Relaxed structures: Os(0001) on NbN(001) (rock salt structure)

The metal film is strained to fit the substrate, and the learned potential PET-MAD placed it. DFT then relaxed the substrate's upper half and the film's two nearest planes, with the rest of the film rigid.

The interface (40 N, 40 Nb and 60 Os atoms), relaxed in r2SCAN+rVV10:
140
Lattice="3.1134 9.3404 0 -9.3404 3.1134 0 0 0 27.0148" pbc="T T F"
N -4.687 1.564 5.5
N -1.573 1.564 5.5
N -7.8 4.677 5.5
N -4.687 4.677 5.5
N -1.573 4.677 5.5
N 1.54 4.677 5.5
N -4.687 7.791 5.5
N -1.573 7.791 5.5
N 1.54 7.791 5.5
N -4.687 10.904 5.5
Nb -0.018 0.006 5.794
Nb -6.245 3.12 5.794
Nb -3.132 3.12 5.794
Nb -0.018 3.119 5.794
Nb -6.245 6.233 5.794
Nb -3.132 6.233 5.794
Nb -0.018 6.233 5.794
Nb -6.245 9.346 5.794
Nb -3.132 9.346 5.794
Nb -0.018 9.346 5.794
N 0 0 7.846
Nb -4.67 1.557 7.847
Nb -1.557 1.557 7.847
N -6.227 3.114 7.846
N -3.113 3.114 7.846
N 0 3.114 7.846
Nb -7.784 4.67 7.847
Nb -4.67 4.67 7.847
Nb -1.557 4.67 7.847
Nb 1.557 4.67 7.847
N -6.227 6.227 7.846
N -3.113 6.227 7.846
N 0 6.227 7.846
Nb -4.67 7.784 7.847
Nb -1.557 7.784 7.847
Nb 1.557 7.784 7.847
N -6.227 9.34 7.846
N -3.113 9.34 7.846
N 0 9.34 7.846
Nb -4.67 10.897 7.847
Nb -0.032 0.139 10.017
Nb -0.016 2.94 10.04
Nb -6.291 3.01 10.02
Nb -3.107 3.283 10.04
Nb -3.124 6.112 10.027
Nb 0.155 6.203 10.047
Nb -6.136 6.258 10.028
Nb -6.351 9.327 10.023
Nb -3.049 9.38 10.024
N -1.705 1.568 10.132
N -4.647 1.653 10.139
N -7.699 4.672 10.129
N -1.444 4.665 10.125
N -7.787 7.666 10.116
N -1.563 7.698 10.084
N -4.635 7.812 10.089
N 1.534 7.884 10.098
Nb -0.17 9.358 10.052
N -4.751 10.878 10.088
N -4.753 4.631 10.164
N -0.094 0.035 12.08
N -6.374 3.075 12.084
N 0.082 3.11 12.133
N -6.117 6.236 12.092
N -3.045 6.19 12.078
N 0.046 6.223 12.088
N -6.271 9.331 12.074
N -3.131 9.335 12.067
N -0.105 9.354 12.088
N -3.154 3.098 12.362
Nb -1.586 1.567 12.542
Nb -4.703 4.631 12.605
Nb -7.735 4.674 12.646
Nb -1.484 4.654 12.561
Nb -7.632 7.722 12.636
Nb -4.536 7.737 12.639
Nb -4.887 10.938 12.607
Nb -1.739 10.935 12.633
Nb -1.543 7.763 12.674
Nb 1.441 7.825 12.665
Os -3.019 3.252 14.622
Os -1.779 0.675 14.944
Os -0.331 2.987 14.885
Os -5.723 3.452 14.89
Os -8.411 3.611 14.956
Os 1.115 5.338 14.989
Os -1.589 5.578 14.962
Os -4.305 5.777 14.966
Os -7.023 5.96 14.966
Os -0.13 7.774 14.998
Os -2.849 7.957 14.995
Os -5.561 8.158 14.976
Os -1.373 10.224 14.988
Os -4.052 10.492 14.958
Os -6.751 10.709 14.997
Os -1.662 3.903 17.029
Os -4.339 4.111 17.047
Os -0.407 1.436 17.069
Os -3.082 1.645 17.077
Os 1.034 3.709 17.09
Os -7.035 4.324 17.084
Os -0.201 6.193 17.137
Os -2.9 6.393 17.13
Os -5.593 6.611 17.114
Os 1.276 8.473 17.137
Os -1.433 8.679 17.144
Os -4.139 8.901 17.135
Os -6.838 9.108 17.139
Os -2.657 11.183 17.111
Os -5.355 11.371 17.131
Os -1.794 0.723 19.235
Os -0.341 3.006 19.235
Os -3.039 3.213 19.235
Os -5.738 3.421 19.235
Os -8.436 3.629 19.235
Os 1.112 5.289 19.235
Os -1.586 5.497 19.235
Os -4.285 5.704 19.235
Os -6.983 5.912 19.235
Os -0.133 7.78 19.235
Os -2.832 7.987 19.235
Os -5.53 8.195 19.235
Os -1.379 10.271 19.235
Os -4.077 10.478 19.235
Os -6.775 10.686 19.235
Os -0.41 1.415 21.391
Os -3.108 1.622 21.391
Os 1.043 3.698 21.391
Os -1.656 3.905 21.391
Os -4.354 4.113 21.391
Os -7.052 4.321 21.391
Os -0.203 6.189 21.391
Os -2.901 6.396 21.391
Os -5.599 6.604 21.391
Os 1.25 8.472 21.391
Os -1.448 8.679 21.391
Os -4.146 8.887 21.391
Os -6.845 9.095 21.391
Os -2.693 11.17 21.391
Os -5.392 11.378 21.391

The substrate's slab alone (40 N and 40 Nb atoms), relaxed in r2SCAN+rVV10:
80
Lattice="3.1134 9.3404 0 -9.3404 3.1134 0 0 0 27.0148" pbc="T T F"
N -4.687 1.564 5.5
N -1.573 1.564 5.5
N -7.8 4.677 5.5
N -4.687 4.677 5.5
N -1.573 4.677 5.5
N 1.54 4.677 5.5
N -4.687 7.791 5.5
N -1.573 7.791 5.5
N 1.54 7.791 5.5
N -4.687 10.904 5.5
Nb -0.018 0.006 5.794
Nb -6.245 3.12 5.794
Nb -3.132 3.12 5.794
Nb -0.018 3.119 5.794
Nb -6.245 6.233 5.794
Nb -3.132 6.233 5.794
Nb -0.018 6.233 5.794
Nb -6.245 9.346 5.794
Nb -3.132 9.346 5.794
Nb -0.018 9.346 5.794
N 0 0 7.846
Nb -4.67 1.557 7.847
Nb -1.557 1.557 7.847
N -6.227 3.114 7.846
N -3.113 3.114 7.846
N 0 3.114 7.846
Nb -7.784 4.67 7.847
Nb -4.67 4.67 7.847
Nb -1.557 4.67 7.847
Nb 1.557 4.67 7.847
N -6.227 6.227 7.846
N -3.113 6.227 7.846
N 0 6.227 7.846
Nb -4.67 7.784 7.847
Nb -1.557 7.784 7.847
Nb 1.557 7.784 7.847
N -6.227 9.34 7.846
N -3.113 9.34 7.846
N 0 9.34 7.846
Nb -4.67 10.897 7.847
N -4.515 1.556 10.036
N -1.727 1.559 10.036
N -7.63 4.67 10.039
N -4.839 4.672 10.039
N -1.401 4.67 10.036
N 1.387 4.673 10.036
N -4.514 7.783 10.038
N -1.725 7.786 10.038
N 1.712 7.782 10.038
N -4.839 10.9 10.038
Nb -0.011 0.16 10.137
Nb -6.232 2.954 10.137
Nb -0.008 2.954 10.129
Nb -3.12 3.275 10.128
Nb -3.118 6.068 10.135
Nb -6.236 6.388 10.135
Nb -0.01 6.387 10.133
Nb -6.232 9.18 10.132
Nb -0.005 9.182 10.132
Nb -3.122 9.501 10.133
Nb -1.526 1.547 12.107
Nb -7.815 4.661 12.11
Nb -4.649 4.681 12.109
Nb -1.597 4.679 12.107
Nb -7.754 7.782 12.107
Nb -4.701 7.777 12.109
Nb -1.529 7.785 12.109
Nb 1.523 7.786 12.11
Nb -4.647 10.904 12.109
Nb -1.594 10.901 12.107
N -6.227 3.132 12.407
N -3.117 3.099 12.389
N -0.006 3.129 12.39
N -6.236 6.209 12.406
N -3.116 6.249 12.409
N -0.002 6.209 12.4
N -3.12 9.326 12.396
N -6.228 9.355 12.396
N -0.007 9.36 12.402
N -6.232 12.433 12.412

The substrate's slab alone (40 N and 40 Nb atoms), relaxed in r2SCAN+rVV10:
80
Lattice="3.1134 9.3404 0 -9.3404 3.1134 0 0 0 27.0148" pbc="T T F"
N -4.687 1.564 5.5
N -1.573 1.564 5.5
N -7.8 4.677 5.5
N -4.687 4.677 5.5
N -1.573 4.677 5.5
N 1.54 4.677 5.5
N -4.687 7.791 5.5
N -1.573 7.791 5.5
N 1.54 7.791 5.5
N -4.687 10.904 5.5
Nb -0.018 0.006 5.794
Nb -6.245 3.12 5.794
Nb -3.132 3.12 5.794
Nb -0.018 3.119 5.794
Nb -6.245 6.233 5.794
Nb -3.132 6.233 5.794
Nb -0.018 6.233 5.794
Nb -6.245 9.346 5.794
Nb -3.132 9.346 5.794
Nb -0.018 9.346 5.794
N 0 0 7.846
Nb -4.67 1.557 7.847
Nb -1.557 1.557 7.847
N -6.227 3.114 7.846
N -3.113 3.114 7.846
N 0 3.114 7.846
Nb -7.784 4.67 7.847
Nb -4.67 4.67 7.847
Nb -1.557 4.67 7.847
Nb 1.557 4.67 7.847
N -6.227 6.227 7.846
N -3.113 6.227 7.846
N 0 6.227 7.846
Nb -4.67 7.784 7.847
Nb -1.557 7.784 7.847
Nb 1.557 7.784 7.847
N -6.227 9.34 7.846
N -3.113 9.34 7.846
N 0 9.34 7.846
Nb -4.67 10.897 7.847
N -4.692 1.563 10.049
N -1.579 1.563 10.049
N -7.806 4.676 10.049
N -4.692 4.676 10.049
N -1.579 4.677 10.049
N 1.535 4.677 10.049
N -4.692 7.79 10.049
N -1.579 7.79 10.049
N 1.535 7.79 10.049
N -4.692 10.903 10.049
Nb -6.25 3.118 10.189
Nb -3.136 3.118 10.189
Nb -0.023 3.118 10.189
Nb -6.25 6.231 10.189
Nb -3.136 6.232 10.189
Nb -0.023 6.232 10.189
Nb -6.25 9.345 10.189
Nb -3.136 9.345 10.189
Nb -0.023 9.345 10.189
Nb 3.09 9.345 10.189
Nb -1.561 1.552 12.155
Nb -7.788 4.666 12.155
Nb -4.675 4.666 12.155
Nb -1.561 4.666 12.155
Nb 1.552 4.666 12.155
Nb -4.675 7.779 12.155
Nb -1.561 7.779 12.155
Nb 1.552 7.779 12.155
Nb -4.675 10.893 12.155
Nb -1.561 10.893 12.155
N -6.231 3.111 12.47
N -3.118 3.111 12.47
N -0.005 3.111 12.47
N -6.231 6.224 12.47
N -3.118 6.224 12.47
N -0.005 6.224 12.47
N -6.231 9.338 12.47
N -3.118 9.338 12.47
N -0.005 9.338 12.47
N 3.109 9.338 12.47

The strained film alone (60 Os atoms), relaxed in r2SCAN+rVV10:
60
Lattice="3.1134 9.3404 0 -9.3404 3.1134 0 0 0 27.0148" pbc="T T F"
Os -1.917 1.21 14.713
Os -0.464 3.493 14.713
Os -3.162 3.701 14.713
Os -5.861 3.908 14.713
Os -8.559 4.116 14.713
Os 0.989 5.776 14.713
Os -1.709 5.984 14.713
Os -4.408 6.192 14.713
Os -7.106 6.399 14.713
Os 2.442 8.06 14.713
Os -0.256 8.267 14.713
Os -2.955 8.475 14.713
Os -5.653 8.682 14.713
Os -1.502 10.758 14.713
Os -4.2 10.966 14.713
Os -0.523 1.907 16.797
Os -3.222 2.115 16.797
Os -5.92 2.322 16.797
Os 0.93 4.19 16.797
Os -1.769 4.398 16.797
Os -4.467 4.605 16.797
Os -7.165 4.813 16.797
Os -0.316 6.681 16.797
Os -3.014 6.888 16.797
Os -5.712 7.096 16.797
Os 1.137 8.964 16.797
Os -1.561 9.172 16.797
Os -4.259 9.379 16.797
Os -6.958 9.587 16.797
Os -5.505 11.87 16.797
Os -1.921 1.209 18.941
Os -0.469 3.492 18.941
Os -3.167 3.699 18.941
Os -5.865 3.907 18.941
Os -8.564 4.114 18.941
Os 0.984 5.775 18.941
Os -1.714 5.982 18.941
Os -4.412 6.19 18.941
Os -7.111 6.398 18.941
Os 2.437 8.058 18.941
Os -0.261 8.266 18.941
Os -2.959 8.473 18.941
Os -5.658 8.681 18.941
Os -1.506 10.756 18.941
Os -4.205 10.964 18.941
Os -0.538 1.901 21.096
Os -3.236 2.108 21.096
Os -5.934 2.316 21.096
Os 0.915 4.184 21.096
Os -1.783 4.391 21.096
Os -4.481 4.599 21.096
Os -7.18 4.806 21.096
Os -0.33 6.674 21.096
Os -3.028 6.882 21.096
Os -5.727 7.09 21.096
Os 1.123 8.958 21.096
Os -1.576 9.165 21.096
Os -4.274 9.373 21.096
Os -6.972 9.58 21.096
Os -5.519 11.864 21.096
